Relaxed structures: Pnnm FeP2(101) on F-43m InP(100)

1 cell of FeP2(101) on 2 of InP(100), with [010] along [001]; the film is strained by +4.8% and +4.7% in the plane and −1.7% along its normal. The learned potential PET-MAD placed the film on the substrate, for up to three pairs of terminations. DFT then relaxed up to 6 Å on each side of the interface, with the rest of the substrate held and the rest of the film rigid, and the same atoms of each slab alone.

The interface (20 Fe, 16 In and 56 P atoms), relaxed in r2SCAN+rVV10:
92
Lattice="4.162 4.162 0 -4.162 4.162 0 0 0 60.48" pbc="T T F"
P 0.004 6.188 7.128
In -1.606 6.25 8.951
In 1.603 6.253 8.961
P -2.086 4.17 10.362
P 2.081 4.167 10.359
In -0.003 0.025 11.858
In -0.002 4.137 11.853
P 0 2.081 13.322
P 0 6.243 13.322
In -2.081 2.081 14.793
In 2.081 2.081 14.793
P -2.081 4.162 16.265
P 2.081 4.162 16.265
In 0 0 17.736
In 0 4.162 17.736
P 0 2.081 19.208
P 0 6.243 19.208
In -2.081 2.081 20.679
In 2.081 2.081 20.679
P -2.081 4.162 22.151
P 2.081 4.162 22.151
In 0 0 23.622
In 0 4.162 23.622
P 0 2.081 25.094
P 0 6.243 25.094
In -2.038 2.11 26.584
In 2.05 2.069 26.572
P 2.099 4.165 28.021
P -1.902 4.193 28.086
In 0.099 8.213 29.385
In 0.187 4.649 29.705
P -0.209 2.202 30.29
P -1.686 2.142 31.813
P -0.464 7.323 31.876
Fe 0.436 1.05 32.139
Fe 0.483 5.319 32.195
P 1.462 3.257 32.438
P -1.626 4.339 32.461
P -0.592 1.143 34.087
P 0.488 6.372 34.138
Fe -2.672 4.316 34.486
Fe 1.48 4.291 34.475
P -0.616 3.319 34.872
P -1.695 6.395 34.891
P -3.782 4.344 36.429
P 1.454 5.403 36.434
Fe -1.717 3.343 36.835
Fe 2.444 3.345 36.834
P 0.356 2.347 37.228
P -0.715 5.429 37.229
P -2.823 3.375 38.772
P 2.409 4.451 38.77
Fe -0.747 2.374 39.168
Fe -0.749 6.537 39.167
P 1.326 1.377 39.561
P 0.255 4.46 39.562
P -1.853 2.405 41.105
P 3.379 3.481 41.103
Fe 0.223 1.404 41.501
Fe 0.221 5.568 41.5
P 1.224 3.49 41.896
P -1.867 4.569 41.894
P -0.883 1.435 43.438
P 0.187 6.673 43.436
Fe -2.97 4.596 43.835
Fe 1.191 4.598 43.833
P 2.194 2.52 44.229
P -0.897 3.6 44.227
P 0.087 0.465 45.771
P 1.157 5.704 45.769
Fe -2 3.626 46.168
Fe 2.161 3.628 46.166
P 0.073 2.63 46.56
P -0.998 5.712 46.562
P -3.106 3.658 48.104
P 2.126 4.734 48.102
Fe -1.03 2.657 48.501
Fe -1.032 6.821 48.5
P 1.043 1.66 48.893
P -0.028 4.743 48.895
P -2.175 2.706 50.426
P 3.084 3.803 50.426
Fe -0.117 1.731 50.801
Fe -0.1 5.908 50.8
P 0.899 3.824 51.171
P -2.197 4.895 51.168
P -1.224 1.768 52.889
P -0.134 7.022 52.886
Fe 0.795 4.896 53.037
Fe -3.259 5.003 53.038
P 1.751 2.882 53.351
P -1.245 4.049 53.352

The strained slab of Pnnm FeP2(101) alone (20 Fe and 40 P atoms), relaxed in r2SCAN+rVV10:
60
Lattice="4.162 4.162 0 -4.162 4.162 0 0 0 34.56" pbc="T T F"
P -1.524 2.227 6.517
P -0.355 7.555 6.517
Fe 0.485 1.244 6.815
Fe 0.626 5.546 6.814
P 1.541 3.41 7.021
P -1.541 4.492 7.021
P -0.534 1.314 8.724
P 0.557 6.565 8.724
Fe -2.59 4.476 9.09
Fe 1.556 4.459 9.089
P -0.539 3.498 9.488
P -1.627 6.569 9.489
P -3.7 4.512 11.045
P 1.521 5.569 11.043
Fe -1.643 3.512 11.448
Fe 2.517 3.514 11.447
P 0.429 2.516 11.841
P -0.642 5.598 11.842
P -2.749 3.543 13.384
P 2.483 4.62 13.383
Fe -0.674 2.542 13.781
Fe -0.675 6.706 13.78
P 1.399 1.546 14.174
P 0.328 4.628 14.175
P -1.779 2.574 15.717
P 3.453 3.65 15.716
Fe 0.296 1.573 16.114
Fe 0.295 5.737 16.113
P 1.298 3.659 16.509
P -1.793 4.738 16.507
P 0.26 6.842 18.049
P -0.809 1.604 18.051
Fe -2.896 4.765 18.448
Fe 1.264 4.767 18.446
P 2.268 2.689 18.842
P -0.823 3.768 18.84
P 0.16 0.634 20.384
P 1.23 5.872 20.382
Fe -1.926 3.795 20.781
Fe 2.234 3.797 20.779
P 0.146 2.799 21.173
P -0.925 5.881 21.175
P -3.032 3.826 22.717
P 2.2 4.903 22.715
Fe -0.957 2.825 23.114
Fe -0.958 6.99 23.112
P 1.116 1.829 23.506
P 0.045 4.911 23.508
P -2.101 2.875 25.039
P 3.158 3.972 25.038
Fe -0.044 1.9 25.414
Fe -0.026 6.077 25.413
P 0.973 3.993 25.784
P -2.123 5.064 25.781
P -1.15 1.937 27.502
P -0.061 7.191 27.499
Fe 0.869 5.064 27.65
Fe 0.977 1.01 27.651
P 1.824 3.051 27.964
P -1.171 4.218 27.965

The interface (20 Fe, 16 In and 56 P atoms), relaxed in r2SCAN+rVV10:
92
Lattice="4.162 4.162 0 -4.162 4.162 0 0 0 57.6" pbc="T T F"
In -0.001 0.005 6.617
P 0.001 2.387 6.824
P 0.001 5.946 6.822
In -2.08 6.242 8.377
In 2.078 6.242 8.378
P -2.088 4.161 9.865
P 2.088 4.16 9.865
In 0 0 11.329
In 0 4.162 11.329
P 0 2.081 12.8
P 0 6.243 12.8
In -2.081 2.081 14.272
In 2.081 2.081 14.272
P -2.081 4.162 15.743
P 2.081 4.162 15.743
In 0 0 17.215
In 0 4.162 17.215
P 0 2.081 18.686
P 0 6.243 18.686
In -2.081 2.081 20.158
In 2.081 2.081 20.158
P -2.081 4.162 21.629
P 2.081 4.162 21.629
In 0 0 23.101
In 0 4.162 23.101
P -0.001 2.105 24.585
P 0.018 6.227 24.575
In -2.06 2.098 26.103
In -2.066 6.228 26.07
P 2.666 4.142 27.628
P -2.291 4.165 27.575
In 0.141 4.443 27.789
P -0.541 0.776 29.562
P 0.52 6.178 29.576
Fe -2.632 4.031 29.85
Fe 1.631 4.005 29.885
P -0.567 3.038 30.163
P -1.633 6.132 30.221
P -3.683 4.053 31.838
P 1.508 5.132 31.758
Fe 2.523 3.048 32.217
Fe -1.614 3.058 32.166
P 0.46 2.073 32.602
P -0.649 5.158 32.578
P -2.722 3.079 34.138
P 2.501 4.163 34.135
Fe -0.66 2.09 34.543
Fe -0.662 6.254 34.541
P 0.341 4.176 34.937
P -2.749 5.255 34.935
P -1.766 2.121 36.479
P -0.696 7.359 36.477
Fe 0.309 1.12 36.876
Fe 0.308 5.284 36.875
P 1.311 3.206 37.27
P -1.78 4.285 37.268
P -0.796 1.151 38.812
P 0.274 6.389 38.811
Fe -2.883 4.312 39.209
Fe 1.278 4.314 39.208
P -0.81 3.316 39.602
P -1.881 6.398 39.603
P 0.173 0.181 41.146
P 1.243 5.42 41.144
Fe -1.913 3.343 41.542
Fe 2.247 3.344 41.541
P 0.16 2.346 41.935
P -0.911 5.428 41.937
P -3.019 3.374 43.479
P 2.213 4.45 43.477
Fe -0.943 2.373 43.876
Fe -0.945 6.537 43.874
P 1.129 1.376 44.268
P 0.058 4.459 44.27
P -2.049 2.404 45.812
P 3.183 3.48 45.81
Fe 0.026 1.403 46.209
Fe 0.025 5.567 46.207
P 1.028 3.489 46.603
P -2.063 4.569 46.601
P -1.118 1.452 48.134
P -0.021 6.712 48.133
Fe -3.223 4.639 48.508
Fe 0.957 4.654 48.508
P 1.956 2.57 48.879
P -1.14 3.641 48.876
P -0.167 0.514 50.597
P 0.922 5.768 50.594
Fe 1.852 3.642 50.745
Fe -2.202 3.75 50.745
P -0.188 2.796 51.059
P -1.355 5.79 51.059
